Relaxed structures: Pnma LaCrO3(001) on Pm-3m LaAlO3(110)

1 cell of LaCrO3(001) on 2 of LaAlO3(110), with [100] along [1-10]; the film is strained by −2.4% and −2.5% in the plane and +1.9% along its normal. The learned potential PET-MAD placed the film on the substrate, for up to three pairs of terminations. DFT then relaxed up to 6 Å on each side of the interface, with the rest of the substrate held and the rest of the film rigid, and the same atoms of each slab alone.

The strained slab of Pnma LaCrO3(001) alone (14 Cr, 14 La and 42 O atoms), relaxed in r2SCAN+rVV10:
70
Lattice="0 5.3384 0 -7.5497 0 0 0 0 32" pbc="T T F"
O -5.712 1.796 6.574
O -1.831 1.795 6.567
O -3.774 5.21 7.181
La -3.772 2.675 7.515
Cr -5.607 0.196 7.606
Cr -1.94 0.198 7.602
La -7.547 2.718 7.572
O -7.549 0.035 7.755
O -5.495 3.929 8.856
O -2.05 3.94 8.864
O -5.385 1.179 9.174
O -2.177 1.192 9.158
O -0.001 2.572 9.984
La -0.004 0.034 10.323
Cr -5.672 2.676 10.383
Cr -1.879 2.674 10.381
La -3.774 5.234 10.401
O -3.776 2.736 10.758
O -5.961 4.107 11.677
O -1.594 4.082 11.699
O -5.92 1.442 11.895
O -1.626 1.416 11.868
O -3.777 0.021 12.781
La -3.772 2.606 13.19
La -0.006 2.72 13.183
Cr -5.663 5.333 13.187
Cr -1.889 5.332 13.186
O 0 5.311 13.59
O -5.383 3.89 14.482
O -2.16 3.937 14.52
O -5.383 1.221 14.7
O -2.159 1.268 14.661
O 0 2.646 15.591
La -0.005 0.051 15.999
Cr -5.663 2.663 15.997
Cr -1.888 2.663 15.996
La -3.771 5.276 15.992
O -3.777 2.688 16.4
O -5.941 4.108 17.291
O -1.616 4.061 17.329
O -5.942 1.438 17.511
O -1.617 1.391 17.471
O -3.777 0.021 18.4
La -3.772 2.606 18.809
La -0.006 2.72 18.803
Cr -5.663 5.333 18.806
Cr -1.889 5.332 18.806
O 0 5.311 19.21
O -5.383 3.89 20.101
O -2.16 3.937 20.14
O -5.362 1.225 20.319
O -2.183 1.263 20.287
O -7.547 2.581 21.238
La -0.006 0.068 21.6
Cr -5.655 2.648 21.62
Cr -1.89 2.652 21.622
La -3.77 5.306 21.677
O -3.773 2.745 22.021
O -5.926 4.129 22.823
O -1.607 4.11 22.849
O -1.71 1.364 23.145
O -5.839 1.381 23.168
O -3.772 0.145 24.376
La -3.775 2.655 24.448
Cr -5.736 5.16 24.411
Cr -1.816 5.154 24.423
La -0.004 2.662 24.528
O -0.004 0.27 24.936
O -5.616 3.58 25.455
O -1.94 3.571 25.469

The interface (14 Al, 14 Cr, 28 La and 84 O atoms), relaxed in r2SCAN+rVV10:
140
Lattice="0 5.3384 0 -7.5497 0 0 0 0 51.2" pbc="T T F"
O -5.662 4.324 6.764
O -1.887 4.324 6.764
O -7.549 2.528 7.665
O -3.774 2.528 7.665
La -3.774 5.275 7.729
La 0.001 5.275 7.729
Al -5.661 2.824 7.838
Al -1.886 2.824 7.838
O -5.661 1.278 8.973
O -1.886 1.278 8.973
O -5.662 3.895 9.29
O -1.887 3.895 9.29
Al -5.661 0.003 10.448
O -3.775 0.019 10.449
Al -1.887 0.003 10.448
O 0 0.019 10.449
La -3.777 2.647 10.474
La -0.002 2.647 10.474
O -5.662 1.38 11.742
O -1.887 1.38 11.742
O -5.66 4.064 11.857
O -1.885 4.064 11.857
La -3.775 0 13.124
La 0 0 13.124
Al -5.662 2.669 13.124
O -3.775 2.669 13.124
Al -1.887 2.669 13.124
O 0 2.669 13.124
O -5.662 1.335 14.459
O -1.887 1.335 14.459
O -5.662 4.004 14.459
O -1.887 4.004 14.459
Al -5.662 0 15.794
O -3.775 0 15.794
Al -1.887 0 15.794
O 0 0 15.794
La -3.775 2.669 15.794
La 0 2.669 15.794
O -5.662 1.335 17.128
O -1.887 1.335 17.128
O -5.662 4.004 17.128
O -1.887 4.004 17.128
La -3.775 0 18.463
La 0 0 18.463
Al -5.662 2.669 18.463
O -3.775 2.669 18.463
Al -1.887 2.669 18.463
O 0 2.669 18.463
O -5.697 1.336 19.803
O -1.852 1.337 19.804
O -5.703 4.004 19.799
O -1.846 4.005 19.798
O -3.775 5.33 21.016
La -3.775 2.666 21.127
La 0 2.67 21.11
Al -5.644 5.336 21.134
Al -1.905 5.336 21.134
O 0 0.006 21.232
O -5.542 1.323 22.483
O -2.006 1.322 22.483
O -5.556 3.998 22.468
O -1.992 3.996 22.468
O -7.549 2.649 23.58
La 0.001 0.002 23.8
Al -5.681 2.667 23.801
Al -1.868 2.666 23.801
La -3.774 5.329 23.783
O -3.774 2.675 23.994
O -5.864 3.986 25.134
O -1.684 3.986 25.136
O -5.846 1.372 25.171
O -1.701 1.371 25.168
O -3.774 5.324 26.187
La -3.774 2.642 26.521
La 0.001 2.674 26.517
Cr -5.649 5.326 26.549
Cr -1.899 5.327 26.549
O 0.001 5.335 26.872
O -5.394 3.951 27.904
O -2.153 3.96 27.913
O -5.389 1.286 27.985
O -2.161 1.294 27.975
O -7.548 2.642 28.927
La 0 0.025 29.328
Cr -5.663 2.663 29.341
Cr -1.885 2.66 29.338
La -3.774 5.298 29.327
O -3.774 2.671 29.739
O -1.601 4.04 30.69
O -5.949 4.063 30.669
O -5.941 1.387 30.807
O -1.604 1.365 30.783
O -3.775 0.009 31.733
La -3.769 2.593 32.142
La -0.003 2.707 32.136
Cr -5.66 5.32 32.139
Cr -1.886 5.319 32.139
O -7.547 5.299 32.542
O -5.38 3.877 33.434
O -2.157 3.924 33.473
O -2.156 1.255 33.614
O -5.381 1.209 33.652
O -7.547 2.633 34.544
Cr -5.66 2.651 34.949
Cr -1.885 2.651 34.949
La -3.768 5.263 34.945
La -0.002 0.038 34.951
O -3.774 2.675 35.353
O -5.938 4.096 36.243
O -1.613 4.048 36.282
O -1.614 1.378 36.423
O -5.94 1.426 36.464
O -3.775 0.009 37.353
La -3.769 2.593 37.762
La -0.003 2.707 37.755
Cr -5.66 5.32 37.759
Cr -1.886 5.319 37.758
O -7.547 5.299 38.162
O -2.164 1.296 39.141
O -5.38 3.877 39.054
O -2.157 3.924 39.092
O -5.415 1.186 39.313
O -7.542 2.657 40.208
La -7.542 5.325 40.548
Cr -5.655 2.635 40.577
Cr -1.882 2.64 40.567
La -3.744 5.281 40.6
O -3.771 2.643 40.921
O -5.835 4.162 41.719
O -1.664 1.172 41.756
O -1.69 3.906 42.13
O -5.859 1.431 42.259
O -3.757 5.312 43.255
Cr -1.839 0.215 43.365
La -3.787 2.661 43.358
Cr -5.719 5.118 43.355
La -0.02 2.679 43.541
O -0.026 5.284 43.815
O -1.97 1.794 44.442
O -5.588 3.563 44.437

The strained slab of Pnma LaCrO3(001) alone (14 Cr, 14 La and 42 O atoms), relaxed in r2SCAN+rVV10:
70
Lattice="0 5.3384 0 -7.5497 0 0 0 0 32" pbc="T T F"
O -5.725 1.752 6.566
O -1.82 3.556 6.553
O -3.773 5.33 7.218
La -3.767 2.651 7.475
Cr -5.615 0.17 7.614
La -7.545 2.66 7.619
Cr -1.93 5.141 7.599
O -7.548 5.328 7.744
O -2.094 1.44 8.816
O -5.451 3.848 8.787
O -5.496 1.109 9.229
O -2.06 4.183 9.192
O -7.549 2.652 10.041
La -0.018 0.01 10.34
Cr -5.667 2.67 10.388
Cr -1.882 2.656 10.383
La -3.773 5.313 10.412
O -3.774 2.664 10.74
O -1.629 1.276 11.744
O -5.919 4.134 11.652
O -1.621 3.943 11.837
O -5.911 1.468 11.934
O -3.776 0.008 12.788
La -3.77 2.592 13.197
La -0.004 2.706 13.191
Cr -5.661 5.319 13.194
Cr -1.887 5.318 13.193
O -7.548 5.298 13.597
O -5.381 3.876 14.489
O -2.158 3.923 14.528
O -5.382 1.208 14.707
O -2.157 1.254 14.668
O -7.548 2.632 15.599
La -0.003 0.037 16.006
Cr -5.661 2.65 16.004
Cr -1.886 2.65 16.004
La -3.769 5.262 15.999
O -3.775 2.674 16.408
O -1.614 4.047 17.337
O -5.939 4.095 17.298
O -5.941 1.425 17.518
O -1.615 1.377 17.479
O -3.776 0.008 18.408
La -3.77 2.592 18.817
La -0.004 2.706 18.81
Cr -5.661 5.319 18.814
Cr -1.887 5.318 18.813
O -7.548 5.298 19.217
O -5.381 3.876 20.109
O -2.158 3.923 20.147
O -2.165 1.295 20.196
O -5.415 1.185 20.367
O -7.543 2.656 21.263
Cr -5.656 2.634 21.632
Cr -1.883 2.639 21.622
La -7.543 5.324 21.603
La -3.744 5.28 21.655
O -3.772 2.642 21.976
O -1.664 1.171 22.811
O -5.835 4.162 22.774
O -1.691 3.905 23.185
O -5.86 1.43 23.314
O -3.758 5.311 24.31
Cr -1.84 0.214 24.42
La -3.788 2.66 24.413
Cr -5.72 5.117 24.41
La -0.021 2.678 24.596
O -0.027 5.283 24.87
O -1.971 1.793 25.497
O -5.588 3.562 25.492
